Relaxed structures from a DFT study of gaseous TaClBr3; name: tribromochlorotantalum

They can include metastable forms and fragments. An ion may have rearranged or come apart. Learned potentials proposed many of the starting structures.

The neutral form of TaClBr3 (3 Br, 1 Cl and 1 Ta atoms, doublet), relaxed in ωB97X-D3(BJ):
5
pbc="F F F"
Ta 0 -0.041 0.006
Cl 0.73 -2.19 0.043
Br -0.029 0.573 -2.329
Br 1.508 1.156 1.463
Br -2.209 0.502 0.817

The cation of TaClBr3 (3 Br, 1 Cl and 1 Ta atoms, charge +1, singlet), relaxed in ωB97X-D3(BJ):
5
pbc="F F F"
Ta 0.005 -0.028 0
Cl 0.395 -2.198 -0.006
Br -0.064 0.762 -2.204
Br 1.714 1.071 1.166
Br -2.05 0.394 1.043

The anion of TaClBr3 (3 Br, 1 Cl and 1 Ta atoms, charge -1, triplet), relaxed in ωB97X-D3(BJ):
5
pbc="F F F"
Ta 0.014 -0.041 0
Cl 0.756 -2.282 -0.075
Br 0.092 0.963 -2.3
Br 1.483 1.316 1.518
Br -2.345 0.045 0.858
